Relaxed structures from a DFT study of RuF2 adsorbed on Ru(0001)

They can include metastable forms and reference structures, such as a clean host or a free molecule. Learned potentials proposed many of the starting structures, and made any amorphous part.

A slab (F2Ru65), relaxed in rev-vdW-DF2 with the first 32 atoms held:
67
Lattice="10.8425 0 0 -5.4212 9.3898 0 0 0 22.5" pbc="T T F"
Ru 0 1.565 6
Ru 2.711 1.565 6
Ru 5.421 1.565 6
Ru 8.132 1.565 6
Ru -1.355 3.912 6
Ru 1.355 3.912 6
Ru 4.066 3.912 6
Ru 6.777 3.912 6
Ru -2.711 6.26 6
Ru 0 6.26 6
Ru 2.711 6.26 6
Ru 5.421 6.26 6
Ru -4.066 8.607 6
Ru -1.355 8.607 6
Ru 1.355 8.607 6
Ru 4.066 8.607 6
Ru 1.355 0.783 8.138
Ru 4.066 0.783 8.138
Ru 6.777 0.783 8.138
Ru 9.487 0.783 8.138
Ru 0 3.13 8.138
Ru 2.711 3.13 8.138
Ru 5.421 3.13 8.138
Ru 8.132 3.13 8.138
Ru -1.355 5.477 8.138
Ru 1.355 5.477 8.138
Ru 4.066 5.477 8.138
Ru 6.777 5.477 8.138
Ru -2.711 7.825 8.138
Ru 0 7.825 8.138
Ru 2.711 7.825 8.138
Ru 5.421 7.825 8.138
Ru 6.791 3.914 10.245
Ru -1.35 8.595 10.245
Ru 0 1.562 10.271
Ru 2.718 1.559 10.278
Ru 5.423 1.564 10.273
Ru 8.125 1.561 10.287
Ru -1.343 3.909 10.275
Ru 1.36 3.91 10.283
Ru 4.075 3.908 10.277
Ru -2.709 6.259 10.255
Ru 0.009 6.251 10.275
Ru 2.714 6.262 10.271
Ru 5.422 6.254 10.265
Ru -4.06 8.61 10.264
Ru 1.356 8.616 10.287
Ru 4.071 8.605 10.264
Ru 1.331 0.757 12.332
Ru 9.487 0.781 12.328
Ru -0.015 3.122 12.328
Ru 8.167 3.155 12.325
Ru -1.37 5.486 12.326
Ru 1.354 5.494 12.328
Ru 4.077 5.51 12.331
Ru 6.767 5.458 12.325
Ru -2.698 7.843 12.325
Ru -0.005 7.782 12.325
Ru 2.711 7.825 12.328
Ru 5.422 7.826 12.326
Ru 3.946 0.674 12.387
Ru 6.819 0.757 12.408
Ru 2.697 3.139 12.386
Ru 5.455 3.289 12.386
Ru 4.881 1.877 14.184
F 3.17 2.868 14.543
F 6.566 0.902 14.571

A slab (F2Ru65), relaxed in rev-vdW-DF2 with the first 32 atoms held:
67
Lattice="10.8425 0 0 -5.4212 9.3898 0 0 0 22.5" pbc="T T F"
Ru 0 1.565 6
Ru 2.711 1.565 6
Ru 5.421 1.565 6
Ru 8.132 1.565 6
Ru -1.355 3.912 6
Ru 1.355 3.912 6
Ru 4.066 3.912 6
Ru 6.777 3.912 6
Ru -2.711 6.26 6
Ru 0 6.26 6
Ru 2.711 6.26 6
Ru 5.421 6.26 6
Ru -4.066 8.607 6
Ru -1.355 8.607 6
Ru 1.355 8.607 6
Ru 4.066 8.607 6
Ru 1.355 0.783 8.138
Ru 4.066 0.783 8.138
Ru 6.777 0.783 8.138
Ru 9.487 0.783 8.138
Ru 0 3.13 8.138
Ru 2.711 3.13 8.138
Ru 5.421 3.13 8.138
Ru 8.132 3.13 8.138
Ru -1.355 5.477 8.138
Ru 1.355 5.477 8.138
Ru 4.066 5.477 8.138
Ru 6.777 5.477 8.138
Ru -2.711 7.825 8.138
Ru 0 7.825 8.138
Ru 2.711 7.825 8.138
Ru 5.421 7.825 8.138
Ru 0.009 1.569 10.276
Ru 2.714 1.567 10.277
Ru 5.435 1.556 10.287
Ru 8.129 1.557 10.285
Ru -1.351 3.906 10.271
Ru 1.362 3.907 10.27
Ru 4.075 3.904 10.271
Ru 6.782 3.909 10.263
Ru -2.707 6.261 10.265
Ru 0.007 6.259 10.265
Ru 2.711 6.261 10.268
Ru 5.427 6.26 10.265
Ru -4.059 8.601 10.268
Ru -1.355 8.61 10.256
Ru 1.363 8.603 10.276
Ru 4.077 8.612 10.257
Ru 1.355 0.773 12.329
Ru 4.028 0.796 12.329
Ru 9.53 0.801 12.328
Ru 0.001 3.136 12.331
Ru 2.719 3.138 12.33
Ru 5.417 3.144 12.329
Ru 8.143 3.147 12.328
Ru -1.364 5.472 12.334
Ru 4.071 5.476 12.331
Ru 6.779 5.474 12.326
Ru -2.7 7.824 12.336
Ru 5.414 7.828 12.334
Ru 6.781 0.88 12.417
Ru 1.354 5.482 12.36
Ru -0.117 7.75 12.384
Ru 2.83 7.754 12.383
Ru 1.356 8.296 14.11
F 6.767 0.908 14.562
F 1.377 7.662 15.882

A slab (F2Ru65), relaxed in rev-vdW-DF2 with the first 32 atoms held:
67
Lattice="10.8425 0 0 -5.4212 9.3898 0 0 0 22.5" pbc="T T F"
Ru 0 1.565 6
Ru 2.711 1.565 6
Ru 5.421 1.565 6
Ru 8.132 1.565 6
Ru -1.355 3.912 6
Ru 1.355 3.912 6
Ru 4.066 3.912 6
Ru 6.777 3.912 6
Ru -2.711 6.26 6
Ru 0 6.26 6
Ru 2.711 6.26 6
Ru 5.421 6.26 6
Ru -4.066 8.607 6
Ru -1.355 8.607 6
Ru 1.355 8.607 6
Ru 4.066 8.607 6
Ru 1.355 0.783 8.138
Ru 4.066 0.783 8.138
Ru 6.777 0.783 8.138
Ru 9.487 0.783 8.138
Ru 0 3.13 8.138
Ru 2.711 3.13 8.138
Ru 5.421 3.13 8.138
Ru 8.132 3.13 8.138
Ru -1.355 5.477 8.138
Ru 1.355 5.477 8.138
Ru 4.066 5.477 8.138
Ru 6.777 5.477 8.138
Ru -2.711 7.825 8.138
Ru 0 7.825 8.138
Ru 2.711 7.825 8.138
Ru 5.421 7.825 8.138
Ru 1.361 3.899 10.245
Ru 4.08 8.609 10.245
Ru 0.001 1.564 10.255
Ru 2.72 1.556 10.275
Ru 5.424 1.566 10.271
Ru 8.133 1.559 10.264
Ru -1.35 3.915 10.264
Ru 4.066 3.92 10.286
Ru 6.781 3.91 10.264
Ru -2.71 6.257 10.271
Ru 0.008 6.255 10.278
Ru 2.712 6.259 10.272
Ru 5.415 6.255 10.286
Ru -4.053 8.604 10.275
Ru -1.351 8.604 10.283
Ru 1.364 8.603 10.278
Ru 1.34 0.791 12.326
Ru 4.064 0.799 12.328
Ru 6.788 0.816 12.332
Ru 9.477 0.763 12.325
Ru 0.012 3.149 12.325
Ru 2.707 3.087 12.325
Ru 5.421 3.131 12.328
Ru 8.132 3.13 12.326
Ru -1.379 5.451 12.332
Ru 6.776 5.477 12.328
Ru -2.726 7.818 12.328
Ru 5.457 7.85 12.325
Ru 1.233 5.367 12.386
Ru 4.112 5.451 12.408
Ru -0.016 7.835 12.386
Ru 2.745 7.986 12.387
Ru 2.17 6.573 14.182
F 0.459 7.561 14.545
F 3.856 5.6 14.57
